Relaxed structures: Cu(001) on PbWO4(001) (scheelite structure)

The metal film is strained to fit the substrate, and the learned potential PET-MAD placed it. DFT then relaxed the substrate's upper half and the film's two nearest planes, with the rest of the film rigid.

The substrate's slab alone (32 O, 8 Pb and 8 W atoms), relaxed in r2SCAN+rVV10:
48
Lattice="5.4524 5.4524 0 -5.4524 5.4524 0 0 0 29.0751" pbc="T T F"
O -0.926 1.806 5.535
O 0.745 4.11 5.5
O -0.926 7.258 5.535
O 0.745 9.562 5.5
W 0.048 2.879 6.525
Pb -2.641 5.586 6.462
Pb 2.811 5.586 6.462
W 0.048 8.331 6.525
O 1.441 1.945 7.264
O 1.441 7.398 7.264
O -1.116 3.741 7.633
O -1.116 9.194 7.633
O -1.188 6.348 8.341
O 4.264 6.348 8.341
O -4.071 4.74 8.387
O 1.381 4.74 8.387
W -5.432 5.449 9.331
W 0.021 5.449 9.331
Pb -2.675 2.765 9.351
Pb -2.675 8.217 9.351
O 0.785 1.264 10.331
O -0.785 4.189 10.332
O 0.785 6.716 10.331
O -0.785 9.641 10.332
O -3.49 4.245 11.377
O 1.96 4.251 11.37
O 3.477 6.673 11.445
O -1.982 6.669 11.454
Pb 0.046 2.753 12.338
Pb 0.044 8.206 12.346
W -2.729 5.429 12.471
W 2.726 5.434 12.462
O -1.342 4.682 13.371
O 4.108 4.682 13.366
O -3.968 6.366 13.413
O 1.495 6.368 13.412
O 1.605 3.772 14.049
O 1.61 9.229 14.051
O -1.313 1.905 14.41
O -1.324 7.35 14.415
W -2.679 2.878 15.151
W 2.763 2.875 15.152
Pb 0.071 0.127 15.257
Pb 0.074 5.57 15.253
O 1.771 1.836 16.156
O -1.959 4.08 16.192
O 3.481 4.073 16.195
O 1.8 7.285 16.16

The substrate's slab alone (32 O, 8 Pb and 8 W atoms), relaxed in r2SCAN+rVV10:
48
Lattice="5.4524 5.4524 0 -5.4524 5.4524 0 0 0 29.0751" pbc="T T F"
O -0.926 1.806 5.535
O 0.745 4.11 5.5
O -0.926 7.258 5.535
O 0.745 9.562 5.5
W 0.048 2.879 6.525
Pb -2.641 5.586 6.462
Pb 2.811 5.586 6.462
W 0.048 8.331 6.525
O 1.441 1.945 7.264
O 1.441 7.398 7.264
O -1.116 3.741 7.633
O -1.116 9.194 7.633
O -1.188 6.348 8.341
O 4.264 6.348 8.341
O -4.071 4.74 8.387
O 1.381 4.74 8.387
W -5.432 5.449 9.331
W 0.021 5.449 9.331
Pb -2.675 2.765 9.351
Pb -2.675 8.217 9.351
O 0.785 1.264 10.331
O -0.785 4.189 10.332
O 0.785 6.716 10.331
O -0.785 9.641 10.332
O -3.488 4.238 11.387
O 1.965 4.238 11.387
O -1.979 6.665 11.445
O 3.474 6.665 11.445
Pb 0.038 2.748 12.35
Pb 0.038 8.201 12.35
W -2.727 5.43 12.467
W 2.726 5.43 12.467
O -1.356 4.669 13.376
O 4.097 4.669 13.376
O -3.976 6.35 13.409
O 1.477 6.35 13.409
O 1.581 3.751 14.092
O 1.581 9.204 14.092
O -1.336 1.883 14.386
O -1.336 7.336 14.386
W -2.69 2.847 15.162
W 2.762 2.847 15.162
Pb 0.061 0.1 15.258
Pb 0.061 5.552 15.258
O -1.952 4.034 16.206
O 3.501 4.034 16.206
O -3.647 7.234 16.169
O 1.805 7.234 16.169

The strained film alone (36 Cu atoms), relaxed in r2SCAN+rVV10:
36
Lattice="5.4524 5.4524 0 -5.4524 5.4524 0 0 0 29.0751" pbc="T T F"
Cu -0.064 0.386 18.562
Cu -1.882 2.204 18.562
Cu 1.753 2.204 18.562
Cu -3.699 4.021 18.562
Cu -0.064 4.021 18.562
Cu 3.571 4.021 18.562
Cu -1.882 5.839 18.562
Cu 1.753 5.839 18.562
Cu -0.064 7.656 18.562
Cu -0.064 2.205 20.251
Cu -1.881 4.022 20.251
Cu 1.754 4.022 20.251
Cu -3.699 5.84 20.251
Cu -0.064 5.84 20.251
Cu 3.571 5.84 20.251
Cu -1.881 7.657 20.251
Cu 1.754 7.657 20.251
Cu -0.064 9.474 20.251
Cu -0.063 0.389 22.026
Cu -1.881 2.206 22.026
Cu 1.754 2.206 22.026
Cu -3.698 4.024 22.026
Cu -0.063 4.024 22.026
Cu 3.572 4.024 22.026
Cu -1.881 5.841 22.026
Cu 1.754 5.841 22.026
Cu -0.063 7.659 22.026
Cu -0.063 2.206 23.806
Cu -1.881 4.024 23.806
Cu 1.754 4.024 23.806
Cu -3.698 5.841 23.806
Cu -0.063 5.841 23.806
Cu 3.572 5.841 23.806
Cu -1.881 7.659 23.806
Cu 1.754 7.659 23.806
Cu -0.063 9.476 23.806
